Crystal record: BiSbGe2O7 (C2)

BiSbGe2O7 was derived from Bi2Ge2O7 (C2/m; itself a constructed crystal) by replacing 50% of the Bi by Sb in an ordered pattern.

Method
We optimised the atoms and lattice with plane-wave HSE06 in VASP, keeping the symmetry. We then ran G0W0@r2SCAN (VASP) on the result. For comparison we relaxed it with r2SCAN (VASP).

Computing times, on virtual CPUs of a shared Intel Xeon server
Method | k-points | One run
HSE06 (VASP) | 3×3×3 | 8.4 min on 16 CPUs
r2SCAN (VASP) | 5×5×5 | 6.3 min on 1 CPU
revTPSS (VASP) | 5×5×5 | 6.6 min on 1 CPU
M06 (VASP) | 3×3×3 | 17 min on 16 CPUs
G0W0@r2SCAN (VASP) | 3×3×4 | 36 min on 16 CPUs
evGW0@PBEsol (VASP) | 3×3×4 | 56 min on 16 CPUs
One run is the wall time to compute the 11-atom cell from scratch, at fixed geometry with those k-points, plus any analysis of its bands, orbitals and charges, which differs between methods. Semilocal runs correct the energies, forces and stresses of HSE06 (VASP) for a coarse k-mesh, and a single run's time leaves them out.

A machine-learned potential finds that this structure, once disturbed, distorts and gains at least 14 meV per atom. The G0W0@r2SCAN gap is rough, as its basis and k-mesh aren't fully converged. Spin-orbit coupling is left out of the properties listed below, though the crystal holds Bi and Sb. The HSE06 k-mesh is coarse, which can put its gap about 0.05 eV off.

Structure
The crystal is monoclinic, C2 (No. 5), with a = 7.227 Å, b = 9.185 Å, c = 4.861 Å, β = 99.3°. Its sites are O 2b (0, 0.986, 1/2), 4c (0.117, 0.489, 0.242), 4c (0.276, 0.162, 0.280), 4c (0.262, 0.849, 0.223); Ge 4c (0.270, 0.499, 0.568); Sb 2a (0, 0.314, 0); Bi 2a (0, 0.701, 0). Ge has 4 O at 1.72 to 1.78 Å; Bi has 6 O at 2.31 to 2.44 Å; Sb has 6 O at 2.09 to 2.62 Å.

Properties
Band gap (eV): HSE06 gives 2.93, G0W0@r2SCAN gives 3.21, r2SCAN gives 2.11
Formation energy (eV/atom): HSE06 gives −1.489, r2SCAN gives −1.592
Volume per atom (Å³): HSE06 gives 14.47, r2SCAN gives 14.17
Harmonic-mean electron mass (m_e): r2SCAN gives 0.473
Harmonic-mean hole mass (m_e): r2SCAN gives 1.44

In HSE06 the gap is direct. The self-consistent evGW0@PBEsol in the program VASP gives a band gap of 3.16 eV.

Stability
At 0 K, the machine-learned potential SevenNet-l3i5 finds it unstable against strain.